Relaxed structures: amorphous SiO2/HfO2 with an oxide layer of 75% In and 25% Zr

Each slab has the added oxide between SiO2 below and HfO2 above. Learned potentials melted, quenched and relaxed it. DFT then relaxed only its middle, for up to 12 steps.

A slab (Hf24In6O109Si24Zr2), relaxed in r2SCAN:
165
Lattice="10.5 0 0 0 10.5 0 0 0 29" pbc="T T F"
O 1.267 0.123 5.164
O 2.345 2.781 5.336
O 0.49 7.967 5.269
O 6.557 0.323 5.359
O 9.202 10.196 5.405
O 3.813 0.568 5.476
O 9.549 5.747 5.657
Si 0.176 9.542 5.736
Si 2.338 1.19 5.794
O 1.743 5.409 5.821
O 5.148 8.707 5.765
O 7.135 4.186 5.982
O 4.388 4.452 6.049
Si 5.132 10.328 6.021
Si 0.481 6.482 6.054
O 7.004 6.656 6.078
Si 2.765 4.144 6.191
Si 7.849 10.387 6.289
Si 8.097 5.47 6.358
Si 6.256 7.944 6.696
Si 5.749 4.013 6.873
O 7.51 8.94 6.96
O 1.971 1.234 7.377
O 5.652 2.505 7.427
O 0.181 9.492 7.35
O 5.297 0.058 7.647
O 7.8 0.941 7.551
O 0.517 6.892 7.628
O 2.685 3.723 7.761
O 8.501 5.274 7.933
O 5.387 7.601 8.027
Si 6.307 1.23 8.198
O 5.978 4.854 8.263
Si 0.326 8.301 8.419
Si 2.272 2.344 8.507
Si 7.338 5.184 9.068
O 1.587 8.762 9.373
O 9.61 8.073 9.467
O 1.035 2.31 9.619
Si 5.713 7.464 9.578
O 3.362 1.964 9.696
O 6.442 1.333 9.755
O 7.093 6.635 9.769
O 7.622 4.162 10.275
O 4.514 6.673 10.341
O 5.891 8.858 10.358
Si 2.122 1.808 10.765
Si 1.691 9.204 10.929
Si 9.493 8.129 11.078
O 1.993 0.264 11.243
O 2.557 5.469 11.486
Si 3.471 6.788 11.536
O 8.307 9.126 11.488
O 2.809 8.247 11.613
O 9.416 6.633 11.737
O 0.316 8.836 11.693
Si 6.715 9.179 11.697
Si 7.284 4.036 11.839
O 2.101 2.822 12.031
O 6.623 2.67 12.292
O 6.333 5.285 12.339
O 6.158 10.497 12.361
Si 2.113 4.345 12.585
O 8.672 4.234 12.661
O 6.516 7.943 12.781
Si 9.645 5.505 12.875
O 0.63 4.871 12.985
O 4.22 6.727 13.039
Si 6.203 1.379 13.174
Si 5.865 6.553 13.185
O 4.687 1.654 13.714
O 3.186 4.378 13.819
O 7.297 1.151 14.359
O 9.336 6.124 14.359
O 5.916 6.326 14.8
Zr 3.992 2.828 15.135
O 1.682 6.64 15.131
Zr 3.517 6.174 15.194
O 1.117 3.468 15.383
O 0.863 10.462 15.36
O 5.761 3.401 15.57
In 9.45 9.734 15.661
In 7.589 2.549 15.822
In 0.272 5.279 15.764
In 7.703 6.182 15.785
In 2.668 9.664 15.871
O 3.746 7.993 16.242
O 3.347 1.112 16.255
O 8.671 4.353 16.304
O 8.61 8.007 16.302
O 9.113 1.134 16.421
In 0.764 1.847 16.431
O 3.533 4.594 16.378
O 10.177 6.02 17.866
O 2.28 9.674 18.042
O 10.081 9.687 18.018
O 2.113 2.493 18.097
O 7.504 2.615 18.111
O 4.881 6.221 18.109
O 7.595 6.201 18.051
O 4.695 2.719 18.198
O 10.049 2.683 18.19
O 2.375 6.238 18.211
O 4.781 9.734 18.177
O 7.602 9.71 18.265
Hf 8.888 4.399 18.449
Hf 3.688 4.535 18.423
Hf 3.713 7.928 18.433
Hf 8.844 7.979 18.401
Hf 3.645 0.97 18.452
Hf 8.858 0.892 18.55
Hf 0.999 6.161 19.631
Hf 1.005 9.642 19.637
Hf 0.959 2.678 19.731
Hf 6.169 2.705 19.681
Hf 6.253 6.207 19.658
Hf 6.18 9.718 19.693
O 10.368 7.875 19.766
O 10.36 0.875 19.924
O 5.101 0.97 19.948
O 5.126 4.489 19.925
O 10.344 4.468 19.911
O 5.13 7.935 19.927
O 2.39 0.885 20.111
O 2.379 4.368 20.065
O 7.64 4.441 20.072
O 7.66 7.874 20.095
O 2.398 8.001 20.1
O 7.607 0.987 20.16
O 1.249 2.68 21.79
O 6.495 2.685 21.796
O 1.241 6.184 21.794
O 6.493 6.179 21.781
O 1.242 9.674 21.796
O 6.496 9.675 21.789
O 3.773 2.678 21.989
O 9.022 2.682 21.984
O 3.767 6.179 21.982
O 9.02 6.182 21.993
O 3.77 9.678 21.984
O 9.021 9.683 21.997
Hf 2.658 0.928 22.275
Hf 7.909 0.932 22.279
Hf 2.657 4.429 22.273
Hf 7.906 4.432 22.274
Hf 2.652 7.929 22.278
Hf 7.908 7.931 22.274
Hf 5.241 2.679 23.378
Hf 10.493 2.681 23.373
Hf 5.243 6.178 23.366
Hf 10.491 6.181 23.381
Hf 5.242 9.676 23.371
Hf 10.493 9.68 23.383
O 1.286 0.931 23.746
O 6.535 0.928 23.747
O 1.286 4.432 23.746
O 6.535 4.436 23.746
O 6.534 7.926 23.742
O 4.095 0.927 23.802
O 9.346 0.937 23.808
O 4.095 4.43 23.799
O 9.344 4.429 23.803
O 1.285 7.931 23.756
O 4.094 7.929 23.798
O 9.343 7.932 23.808

A slab (Hf24In6O109Si24Zr2), relaxed in r2SCAN:
165
Lattice="10.5 0 0 0 10.5 0 0 0 29" pbc="T T F"
O 7.506 3.908 5.061
O 10.264 2.8 5.338
O 5.923 6.235 5.25
Si 8.931 3.667 5.847
Si 6.281 4.722 5.822
O 4.933 3.802 5.894
O 3.517 6.931 5.879
O 5.306 8.948 5.892
O 1.143 0.468 5.968
O 2.437 2.69 5.974
Si 5.055 7.336 6.116
O 4.754 1.205 6.186
O 9.44 5.187 6.157
Si 0.943 2.064 6.253
O 1.452 8.335 6.374
Si 3.985 2.627 6.523
O 1.377 5.684 6.699
Si 2.263 7.018 6.882
Si 4.836 10.209 6.851
Si 1.723 9.815 6.953
O 8.547 2.899 7.229
O 6.855 5.044 7.311
O 3.308 9.922 7.278
Si 10.419 5.594 7.378
O 5.298 7.05 7.703
O 0.447 2.175 7.823
O 3.798 2.827 8.127
O 10.167 6.987 8.154
O 5.816 10.239 8.156
Si 6.586 6.3 8.295
Si 9.658 3 8.408
O 7.691 7.498 8.36
O 1.031 9.946 8.375
O 2.628 7.058 8.463
O 10.247 4.505 8.56
Si 9.066 7.381 9.27
Si 3.378 3.122 9.632
O 2.791 4.617 9.716
O 8.822 2.788 9.771
O 6.197 5.926 9.819
Si 0.333 9.881 9.808
O 3.828 10.035 9.84
Si 5.444 9.988 9.75
Si 2.655 6.251 9.898
O 2.402 1.847 9.989
O 9.808 8.653 9.99
O 9.845 0.598 10.085
O 5.932 8.554 10.352
O 8.802 6.431 10.537
Si 2.812 0.437 10.703
O 4.636 2.97 10.653
O 3.932 6.819 10.722
O 5.976 0.679 10.759
O 1.378 6.533 10.779
Si 5.511 7.034 10.797
Si 9.488 1.898 10.923
O 1.501 10.006 10.957
O 0.325 2.685 11.416
Si 5.061 1.734 11.635
In 10.262 6.656 11.909
O 3.661 0.908 12.017
O 8.555 1.606 12.213
O 5.995 6.77 12.33
O 5.59 2.388 13.005
Zr 0.798 3.365 13.136
O 10.107 4.95 13.147
O 0.163 0.601 13.399
O 2.678 3.764 13.417
O 0.159 7.837 13.597
Si 9.208 1.244 13.669
Si 5.766 6.282 13.84
O 3.147 8.88 13.839
O 6.604 4.935 14.249
O 4.238 5.838 14.194
In 1.343 9.658 14.197
Zr 4.402 3.44 14.288
O 9.716 2.69 14.351
O 8.127 0.593 14.633
In 8.579 4.439 14.669
O 6.161 7.535 14.85
O 3.666 1.802 15.116
Si 0.048 7.129 15.082
O 9.06 6.44 15.237
In 4.615 8.961 15.161
O 1.229 6.043 15.344
O 1.623 0.31 16.012
Hf 3.11 6.001 15.975
O 0.366 8.437 16.026
O 4.208 4.259 16.207
Si 3.057 1.028 16.409
In 8.037 1.173 16.544
O 8.117 3.328 16.47
In 7.471 7.1 16.523
O 3.828 7.686 16.668
O 8.012 9.037 16.7
O 4.247 10.368 16.664
O 2.975 2.189 17.602
O 6.244 5.818 17.82
Hf 0.627 9.475 17.775
O 9.539 0.474 17.946
O 2.672 5.375 17.889
O 8.901 5.828 17.858
O 6.646 0.608 17.958
Hf 7.629 4.245 18.245
O 5.902 3.173 18.268
Hf 4.047 3.853 18.262
O 2.352 10.437 18.302
O 5.905 8.477 18.356
Hf 3.915 9.088 18.438
O 1.939 8.049 18.551
Hf 7.767 9.366 18.642
O 9.744 8.428 18.811
O 0.813 2.603 19.519
O 8.06 2.672 19.453
Hf 6.019 1.563 19.62
Hf 2.477 6.442 19.605
Hf 9.347 6.633 19.639
Hf 5.915 6.793 19.639
Hf 2.405 1.413 19.652
Hf 9.7 1.512 19.742
O 4.421 0.033 19.923
O 4.089 2.557 19.876
O 4.096 7.715 19.91
O 4.26 5.223 19.962
O 7.65 7.807 19.98
O 0.67 0.062 20.145
O 7.669 5.291 20.103
O 0.65 5.706 20.076
O 7.741 0.206 20.197
O 2.47 1.238 21.771
O 5.97 1.242 21.771
O 9.471 1.237 21.772
O 2.469 6.485 21.755
O 5.966 6.489 21.754
O 9.473 6.486 21.758
O 2.47 3.956 21.955
O 5.971 3.96 21.958
O 9.474 3.956 21.953
O 2.469 9.21 21.962
O 5.971 9.214 21.965
O 9.469 9.21 21.962
Hf 0.722 5.072 22.237
Hf 4.22 5.072 22.236
Hf 7.723 5.072 22.234
Hf 0.72 10.324 22.254
Hf 4.22 10.324 22.253
Hf 7.721 10.326 22.255
Hf 2.469 7.731 23.344
Hf 5.969 7.732 23.344
Hf 9.47 7.734 23.345
Hf 2.47 2.487 23.353
Hf 5.972 2.49 23.353
Hf 9.472 2.49 23.352
O 0.723 1.191 23.73
O 4.221 1.19 23.728
O 7.721 1.192 23.73
O 0.723 6.436 23.713
O 4.218 6.435 23.712
O 7.718 6.437 23.708
O 0.72 3.634 23.771
O 4.219 3.633 23.769
O 7.723 3.635 23.768
O 0.718 8.878 23.775
O 4.218 8.876 23.773
O 7.721 8.878 23.777

A slab (Hf24In6O109Si24Zr2), relaxed in r2SCAN:
165
Lattice="10.5 0 0 0 10.5 0 0 0 29" pbc="T T F"
O 0.204 5.249 5.335
O 2.096 7.242 5.468
O 9.776 2.42 5.59
O 7.091 1.838 5.736
O 10 7.893 5.691
O 7.37 8.236 5.673
O 4.869 7.239 5.804
O 8.949 10.359 5.799
Si 0.604 6.722 5.956
Si 8.625 1.405 6.222
Si 10.411 3.842 6.172
O 4.255 3.054 6.34
Si 3.409 7.758 6.313
Si 8.78 8.806 6.272
O 3.461 9.398 6.338
Si 6.324 7.329 6.526
Si 5.748 2.313 6.623
O 7.015 5.874 6.715
O 1.421 3.504 6.755
O 5.224 0.851 7.144
O 9.135 4.276 7.085
O 2.651 1.291 7.331
Si 2.862 2.906 7.262
Si 3.783 0.12 7.369
O 6.499 3.457 7.495
Si 7.624 4.631 7.539
O 0.657 6.54 7.573
O 3.221 7.095 7.791
O 8.755 1.414 7.865
O 8.639 8.682 7.921
O 6.136 8.044 7.99
Si 1.826 6.92 8.615
O 3.176 3.6 8.72
O 3.758 9.966 8.83
Si 7.291 8.768 8.88
O 7.843 4.937 9.103
O 7.026 10.352 9.128
Si 8.002 1.172 9.308
O 1.553 8.37 9.299
O 2.39 5.809 9.732
O 7.079 2.461 9.844
Si 2.778 9.268 9.93
Si 3.571 4.547 9.967
O 5.253 4.566 10.027
Si 6.857 4.077 10.126
O 7.458 8.052 10.303
O 9.166 0.944 10.377
O 3.554 8.231 10.901
O 2.091 10.391 10.898
O 3.098 4.086 11.441
O 7.58 4.451 11.541
O 10.081 5.562 11.823
Si 7.231 8.61 11.831
O 9.866 2.937 12.037
O 7.614 10.151 11.956
Si 9.073 4.332 12.189
In 1.561 5.081 12.234
O 5.687 8.501 12.225
Zr 8.89 1.076 12.36
Si 4.141 8.249 12.426
Si 1.946 10.403 12.504
O 8.139 7.699 12.803
In 10.085 7.742 12.915
O 0.434 9.969 13.004
O 2.173 1.392 13.117
O 1.415 6.966 13.137
O 3.219 9.529 13.114
O 7.498 2.26 13.236
O 3.984 7 13.405
O 8.834 4.434 13.847
O 1.516 3.858 14.144
O 5.794 10.33 14.34
O 8.585 0.219 14.399
Si 1.91 2.308 14.408
Si 7.64 3.354 14.393
O 6.298 4.147 14.728
In 2.573 7.143 14.902
O 10.088 8.221 15.08
Si 7.139 0.05 15.218
O 0.628 1.815 15.294
In 4.103 10.495 15.341
O 3.273 2.132 15.364
In 10.292 10.327 15.48
In 4.579 3.924 15.62
O 8.598 2.904 15.672
Zr 10.308 4.027 15.732
O 0.595 5.956 15.77
O 3.315 5.501 15.945
O 2.675 9.048 15.872
O 8.664 5.8 16.033
Si 9.817 6.947 16.047
O 6.819 1.387 16.103
O 7.407 9.257 16.157
O 9.483 0.167 17.376
O 4.154 0.336 17.505
O 9.556 7.543 17.546
O 1.513 3.72 17.581
O 4.128 3.673 17.645
O 9.472 3.907 17.635
Hf 7.979 2.1 17.682
O 6.846 3.869 17.749
O 1.62 0.326 17.806
O 4.1 7.352 17.757
O 6.943 7.231 17.926
O 1.635 7.31 17.852
Hf 2.906 5.628 17.987
Hf 2.856 9.028 18.05
Hf 8.002 9.055 18.044
Hf 2.821 2.024 18.06
Hf 8.039 5.52 18.052
O 7.111 0.343 18.293
Hf 0.131 0.313 19.223
O 9.526 2.018 19.235
Hf 5.445 0.331 19.343
Hf 0.222 3.799 19.259
Hf 5.47 3.772 19.317
Hf 5.443 7.307 19.301
Hf 0.231 7.361 19.319
O 9.531 5.645 19.418
O 4.215 2.007 19.513
O 4.279 5.506 19.454
O 4.283 9.137 19.493
O 9.54 9.09 19.499
O 1.558 2.121 19.704
O 6.766 2.202 19.739
O 1.557 5.488 19.682
O 1.569 9.061 19.726
O 6.778 5.489 19.766
O 6.754 8.964 19.778
O 0.387 0.309 21.412
O 5.636 0.308 21.413
O 0.387 3.807 21.409
O 5.636 3.808 21.414
O 0.386 7.313 21.411
O 5.637 7.307 21.411
O 2.915 0.312 21.606
O 8.165 0.305 21.611
O 2.915 3.811 21.608
O 8.163 3.804 21.608
O 2.914 7.313 21.603
O 8.164 7.309 21.609
Hf 1.801 2.061 21.894
Hf 7.049 2.055 21.898
Hf 1.8 5.563 21.891
Hf 7.05 5.557 21.896
Hf 1.798 9.062 21.892
Hf 7.05 9.058 21.897
Hf 4.384 0.309 22.998
Hf 9.638 0.307 23
Hf 4.386 3.81 22.999
Hf 9.637 3.806 22.995
Hf 4.384 7.311 22.994
Hf 9.637 7.31 22.997
O 0.432 2.061 23.367
O 3.239 2.062 23.423
O 5.681 2.058 23.371
O 8.49 2.058 23.425
O 0.433 5.562 23.365
O 3.24 5.562 23.418
O 5.683 5.562 23.371
O 8.492 5.556 23.42
O 0.428 9.062 23.367
O 3.234 9.062 23.422
O 5.675 9.058 23.365
O 8.485 9.058 23.43

A slab (Hf24In6O109Si24Zr2), relaxed in r2SCAN:
165
Lattice="10.5 0 0 0 10.5 0 0 0 29" pbc="T T F"
O 7.592 0.254 5.246
O 5.003 0.852 5.236
O 8.409 8.034 5.251
O 2.281 0.068 5.522
O 10.147 10.115 5.472
O 7.334 5.437 5.623
O 4.732 4.597 5.686
O 6.743 2.852 5.791
Si 8.635 9.6 5.773
Si 6.46 1.243 5.906
Si 3.574 0.929 6.034
O 3.147 2.494 5.989
O 2.041 4.934 5.959
O 9.927 5.965 6.056
Si 8.407 6.592 6.081
Si 6.264 4.363 6.241
Si 3.355 4.049 6.374
Si 0.918 10.482 6.42
Si 0.693 5.272 6.827
O 0.814 1.424 7.143
O 8.428 9.501 7.382
O 3.861 0.274 7.51
O 6.341 0.931 7.498
O 0.218 3.897 7.492
O 7.872 6.981 7.573
O 0.94 9.397 7.624
O 5.873 8.886 7.689
O 6.105 4.55 7.873
O 3.555 4.084 8
O 1.153 6.205 8.055
Si 7.405 8.448 8.078
Si 0.314 2.493 8.233
Si 5.293 10.36 8.151
O 9.287 2.164 8.626
Si 4.897 4.13 8.913
Si 0.485 9.525 9.205
O 1.39 2.507 9.425
O 9.553 10.246 9.548
Si 1.145 6.62 9.606
O 5.446 2.821 9.717
O 7.48 8.349 9.667
O 0.376 8.033 9.765
O 5.085 10.39 9.758
Si 9.103 1.244 9.97
O 4.684 5.188 10.079
O 2.646 6.839 10.139
O 1.543 10.442 10.053
O 7.61 1.448 10.498
O 0.37 5.512 10.502
Si 1.331 1.443 10.651
O 5.05 7.646 10.689
Si 4.011 6.407 10.874
Si 6.388 2.427 10.976
Si 6.625 7.983 10.975
O 10.233 1.642 11.131
Si 5.269 10.336 11.36
O 2.417 1.852 11.725
O 6.967 3.651 11.824
O 6.516 9.419 11.774
O 5.472 1.377 11.876
O 7.288 6.876 11.881
Si 0.211 5.366 12.11
O 4.01 9.922 12.323
O 3.749 5.994 12.413
O 9.215 4.874 12.475
O 0.592 6.848 12.718
O 1.199 4.254 12.758
Si 7.914 4.098 13.088
Zr 3.487 1.68 13.383
O 4.545 3.283 13.386
O 0.854 0.638 13.599
In 0.249 2.615 13.651
O 8.504 2.724 13.784
In 6.945 7.168 13.835
O 2.546 8.393 13.767
Si 3.926 9.234 13.844
Hf 3.438 4.803 13.982
Si 1.392 7.295 14.06
O 7.184 5.05 14.169
O 8.261 8.824 14.214
In 10.119 9.736 14.307
O 5.131 8.353 14.414
O 3.875 0.13 14.722
O 2.41 2.856 14.701
O 1.894 5.966 14.839
O 0.386 7.973 15.132
O 4.648 5.617 15.299
O 10.319 2.709 15.694
O 6.725 0.538 15.818
Hf 8.263 2.031 15.851
O 6.997 7.11 15.914
O 9.289 0.07 16.041
Hf 7.531 9.157 16.116
O 6.886 3.332 16.315
Hf 6.395 5.217 16.383
Hf 1.648 2.623 16.692
In 0.669 6.246 16.67
In 4.876 0.313 16.846
In 4.307 7.517 16.817
O 9.331 5.579 17.023
O 3.633 2.036 17.348
O 3.41 9.403 17.317
O 1.755 4.401 17.442
O 5.958 8.913 17.479
O 2.324 7.098 17.557
O 8.653 1.876 17.801
O 8.52 8.97 17.808
O 0.91 1.287 17.873
O 4.679 5.674 17.85
Hf 9.829 0.106 18.137
O 7.116 5.452 18.296
O 5.863 0.977 18.739
O 0.587 9.24 18.819
Hf 9.051 5.574 19
Hf 2.327 5.583 19.12
Zr 2.456 9.052 19.115
O 0.472 6.011 19.163
Hf 4.212 2.099 19.268
Hf 7.455 2.147 19.376
Hf 7.175 8.771 19.368
O 5.857 3.395 19.56
Hf 5.612 5.503 19.617
O 8.454 0.248 19.794
O 3.382 0.31 19.817
O 8.67 3.766 19.85
O 3.41 3.952 19.814
O 5.849 7.431 19.812
O 3.23 7.254 19.87
O 8.521 7.34 19.856
O 2.018 2.043 21.475
O 7.267 2.046 21.486
O 2.016 5.547 21.479
O 7.263 5.549 21.491
O 2.014 9.038 21.475
O 7.261 9.042 21.488
O 4.547 2.042 21.676
O 9.794 2.044 21.68
O 4.546 5.543 21.673
O 9.792 5.544 21.68
O 4.543 9.04 21.681
O 9.79 9.04 21.684
Hf 3.434 0.291 21.958
Hf 8.682 0.292 21.969
Hf 3.432 3.792 21.957
Hf 8.68 3.793 21.972
Hf 3.429 7.29 21.96
Hf 8.676 7.292 21.974
Hf 0.772 2.04 23.063
Hf 6.017 2.041 23.069
Hf 0.766 5.541 23.065
Hf 6.011 5.541 23.073
Hf 0.77 9.038 23.064
Hf 6.015 9.04 23.073
O 2.065 0.288 23.428
O 7.312 0.294 23.441
O 2.065 3.788 23.432
O 7.311 3.789 23.447
O 2.065 7.294 23.439
O 4.87 0.293 23.492
O 10.125 0.292 23.492
O 4.868 3.794 23.489
O 10.124 3.794 23.494
O 4.868 7.288 23.492
O 7.311 7.296 23.452
O 10.123 7.289 23.496

A slab (Hf24In6O109Si24Zr2), relaxed in r2SCAN:
165
Lattice="10.5 0 0 0 10.5 0 0 0 29" pbc="T T F"
O 1.678 7.81 5.123
O 2.26 10.498 5.356
O 1.025 2.388 5.566
O 1.518 5.007 5.621
O 9.948 6.637 5.589
O 4.038 8.484 5.775
O 7.526 5.428 5.894
Si 1.042 6.544 5.905
Si 2.509 8.99 5.881
Si 2.102 1.363 6.231
O 3.497 2.172 6.221
O 5.747 3.474 6.296
Si 0.705 3.779 6.341
O 9.637 4.157 6.314
O 5.216 6.1 6.256
O 5.687 0.768 6.381
Si 9.001 5.64 6.443
Si 6.244 4.941 6.742
Si 4.978 2.168 6.836
Si 4.938 7.596 6.784
O 6.199 8.6 7.056
O 2.074 9.091 7.434
O 1.365 6.654 7.504
Si 6.011 10.142 7.523
O 1.629 1.094 7.78
O 0.963 3.523 7.943
O 8.922 6.267 7.935
O 7.383 0.137 8.19
O 9.574 1.588 8.239
O 4.189 7.248 8.152
O 6.573 4.87 8.349
Si 1.471 7.997 8.429
O 4.911 2.234 8.479
O 4.709 10.22 8.548
Si 0.591 2.062 8.583
O 10.448 8.305 8.856
Si 8.236 1.189 9.058
Si 9.47 7.065 9.212
O 7.355 2.518 9.34
Si 4.593 0.976 9.572
Si 6.984 4.052 9.72
Si 3.832 7.281 9.678
O 2.345 7.899 9.779
O 8.217 7.604 10.097
O 3.105 0.865 10.194
O 0.919 2.216 10.152
O 3.79 5.758 10.172
O 10.329 6.066 10.184
O 4.97 8.118 10.438
O 8.671 0.484 10.456
O 8.336 4.505 10.486
O 5.57 0.807 10.882
Si 1.705 1.003 10.947
O 5.823 4.281 10.855
O 0.686 10.27 10.951
Si 9.5 5.248 11.326
Si 4.584 5.171 11.448
Si 9.68 10.431 11.607
Si 8.337 7.764 11.724
Si 5.362 8.012 12.002
O 9.381 8.917 12.072
O 3.508 4.282 12.223
O 10.46 4.309 12.198
O 8.82 6.34 12.329
O 6.92 8.174 12.324
O 1.761 1.571 12.437
O 4.982 6.467 12.385
Si 5.259 0.456 12.5
Zr 1.748 3.527 12.599
O 4.735 9.368 12.638
O 9.616 0.88 12.906
O 4.186 1.493 12.986
O 6.573 0.517 13.515
In 8.114 1.887 13.849
O 2.01 3.293 14.491
O 8.337 3.814 14.484
In 3.016 1.276 14.658
O 8.287 9.268 15.014
O 4.921 5.15 15.065
O 2.314 8.21 15.245
O 4.321 10.209 15.216
O 1.214 0.61 15.424
In 6.825 4.891 15.522
O 1.397 5.553 15.511
O 5.175 7.932 15.502
In 10.001 4.771 15.607
Zr 6.492 9.634 15.55
O 4.361 2.57 15.734
Hf 3.226 4.489 15.712
Si 3.745 8.756 15.654
Hf 9.981 10.234 15.728
O 8.639 1.268 15.761
O 8.448 6.168 15.794
In 1.446 7.234 16.951
O 10.083 8.574 16.992
O 6.444 0.53 17.219
O 10.096 3.282 17.229
O 6.798 3.223 17.251
O 3.699 8.75 17.308
O 2.8 3.507 17.401
O 3.361 6.022 17.375
O 6.792 8.485 17.371
O 10.121 0.584 17.646
O 3.177 0.858 17.628
Hf 4.89 2.002 17.569
O 6.617 5.911 17.552
O 10.256 6.015 17.622
Hf 8.425 2.015 17.724
Hf 8.495 7.141 17.688
In 1.358 1.941 17.786
Hf 5.036 7.23 17.868
O 1.566 8.587 18.734
O 4.893 3.449 18.993
Hf 6.676 4.514 19.047
Hf 10.379 9.612 19.039
Hf 6.707 9.841 19.03
Hf 3.24 9.878 19.014
Hf 10.257 4.593 19.083
Hf 3.054 4.688 19.063
O 8.553 8.694 19.148
O 8.46 3.463 19.203
O 5.032 8.613 19.342
O 5.01 0.678 19.429
O 8.187 0.807 19.38
O 1.336 3.376 19.358
O 8.384 5.987 19.432
O 1.436 0.526 19.529
O 1.474 5.888 19.543
O 4.915 5.933 19.498
O 3.184 10.025 21.139
O 6.681 10.027 21.14
O 10.184 10.03 21.138
O 3.182 4.774 21.151
O 6.684 4.775 21.152
O 10.184 4.776 21.154
O 3.183 2.051 21.334
O 6.683 2.051 21.338
O 10.183 2.056 21.335
O 3.184 7.298 21.345
O 6.684 7.299 21.343
O 10.184 7.301 21.334
Hf 1.432 0.936 21.621
Hf 4.932 0.935 21.62
Hf 8.433 0.938 21.62
Hf 1.433 6.184 21.634
Hf 4.934 6.185 21.636
Hf 8.434 6.184 21.636
Hf 3.183 3.517 22.73
Hf 6.683 3.517 22.732
Hf 10.184 3.517 22.734
Hf 3.184 8.773 22.727
Hf 6.685 8.774 22.726
Hf 10.184 8.772 22.721
O 1.434 4.81 23.106
O 4.932 4.81 23.105
O 8.432 4.81 23.108
O 1.432 10.063 23.092
O 4.931 10.064 23.093
O 8.43 10.063 23.089
O 1.433 2.368 23.152
O 4.932 2.368 23.15
O 8.433 2.368 23.154
O 1.429 7.623 23.156
O 4.934 7.623 23.159
O 8.437 7.624 23.156

A slab (Hf24In6O109Si24Zr2), relaxed in r2SCAN:
165
Lattice="10.5 0 0 0 10.5 0 0 0 29" pbc="T T F"
O 0.426 2.668 5.146
O 5.72 2.302 5.211
O 3.056 2.138 5.268
O 8.345 2.953 5.298
O 6.562 4.777 5.777
Si 6.883 3.196 5.906
Si 9.728 3.36 6.006
Si 4.426 1.811 6.059
Si 1.737 2.535 6.102
O 10.031 4.957 6.132
O 4.343 6.039 6.101
O 3.531 8.483 6.179
O 1.696 6.511 6.28
O 4.562 0.267 6.435
Si 3.181 6.99 6.681
Si 5.746 5.693 6.825
O 1.871 3.975 6.87
Si 0.891 5.282 6.972
O 1.403 1.349 7.178
O 6.633 6.939 7.313
Si 4.098 9.515 7.302
O 4.299 2.592 7.482
O 6.863 2.815 7.501
O 9.836 2.84 7.561
O 9.449 0.381 8.036
Si 0.095 1.511 8.133
O 5.412 4.876 8.187
O 5.341 8.984 8.191
Si 5.512 3.273 8.301
O 3.284 7.019 8.316
O 7.892 8.933 8.363
O 0.522 5.616 8.51
Si 6.588 8.017 8.518
O 2.936 9.624 8.454
Si 8.584 10.134 9.19
Si 2.831 8.252 9.354
O 0.548 1.743 9.67
O 5.63 2.594 9.767
O 1.306 8.365 9.823
O 7.529 0.677 9.887
O 6.333 7.274 9.916
Si 0.369 5.639 10.106
O 2.49 3.469 10.35
O 9.477 9.485 10.361
O 10.433 4.153 10.618
O 4.396 5.472 10.611
O 9.876 6.827 10.563
O 3.879 8.064 10.605
Si 6.413 1.517 10.7
Si 0.988 2.902 10.701
O 1.824 5.933 10.786
Si 5.051 6.945 10.847
Si 0.023 8.327 10.82
Si 2.989 4.84 11.104
O 5.395 0.464 11.428
O 7.014 2.404 11.942
O 0.936 2.354 12.222
O 5.683 6.964 12.338
O 0.437 8.521 12.325
O 2.98 0.744 12.433
O 3.031 4.52 12.666
Si 4.543 0.485 12.81
O 5.736 4.439 13.149
Si 1.815 1.498 13.273
Si 6.3 2.939 13.303
Si 5.838 5.991 13.625
O 5.082 1.87 13.656
O 4.663 9.832 13.886
O 0.776 0.583 14.13
In 2.55 5.66 14.188
In 0.553 9.091 14.223
O 7.316 6.114 14.347
O 0.382 5.464 14.421
O 2.517 2.278 14.534
O 7.38 2.995 14.507
In 9.011 4.534 14.611
O 4.607 6.434 14.605
O 2.062 7.702 14.949
O 9.664 2.741 15.425
O 9.768 7.983 15.36
In 4.124 8.426 15.393
Hf 4.027 1.353 15.869
In 7.813 7.457 15.914
O 2.916 10.213 16.013
Zr 8.008 1.597 16.143
In 0.94 1.974 16.091
O 9.285 0.096 16.15
O 6.014 1.034 16.177
O 2.361 5.362 16.225
Hf 0.566 6.587 16.166
O 6.111 8.652 16.218
O 9.144 5.645 16.422
O 2.891 2.537 17.031
O 8.114 2.86 17.749
O 0.836 0.55 17.758
O 0.813 8.379 17.765
O 4.016 8.47 17.756
O 4.278 0.522 17.922
O 0.506 3.234 17.868
O 8.158 8.177 17.853
Hf 5.959 9.84 17.927
Zr 2.826 4.571 18.003
O 0.647 5.725 18.011
O 4.624 5.806 18.05
O 7.725 0.302 18.058
Hf 9.578 9.831 18.089
O 4.772 3.557 18.229
Hf 2.496 9.866 18.169
Hf 9.379 4.552 18.253
O 7.301 5.345 18.252
Si 5.829 4.809 18.867
Hf 4.212 7.275 19.436
Hf 7.787 1.876 19.523
Hf 0.789 2.01 19.451
Hf 4.25 1.975 19.462
O 2.552 6.112 19.513
Hf 7.69 7.096 19.521
Hf 0.734 7.19 19.485
O 2.51 0.829 19.649
O 9.6 0.817 19.575
O 6.039 8.631 19.642
O 5.973 0.946 19.682
O 9.417 6.07 19.675
O 2.525 3.382 19.833
O 2.486 8.647 19.879
O 9.62 8.638 19.895
O 9.495 3.364 19.96
O 6.308 3.556 19.958
O 5.881 6.074 20.045
O 0.79 2.282 21.576
O 4.292 2.282 21.573
O 7.8 2.28 21.577
O 0.789 7.533 21.566
O 4.291 7.534 21.567
O 7.795 7.529 21.568
O 0.788 4.807 21.768
O 4.289 4.806 21.77
O 7.792 4.806 21.769
O 0.789 10.06 21.76
O 4.294 10.06 21.762
O 7.793 10.057 21.758
Hf 2.54 8.946 22.046
Hf 6.042 8.943 22.05
Hf 9.541 8.939 22.046
Hf 2.538 3.692 22.059
Hf 6.04 3.694 22.06
Hf 9.54 3.689 22.063
Hf 0.79 1.025 23.156
Hf 4.293 1.029 23.155
Hf 7.793 1.022 23.155
Hf 0.789 6.281 23.152
Hf 4.288 6.282 23.153
Hf 7.791 6.279 23.155
O 2.542 2.319 23.53
O 6.04 2.32 23.53
O 9.541 2.317 23.538
O 2.537 7.573 23.519
O 6.037 7.574 23.525
O 9.54 7.572 23.524
O 2.538 5.132 23.583
O 6.04 5.134 23.582
O 9.538 5.13 23.586
O 2.54 10.378 23.575
O 6.045 10.378 23.578
O 9.539 10.373 23.576
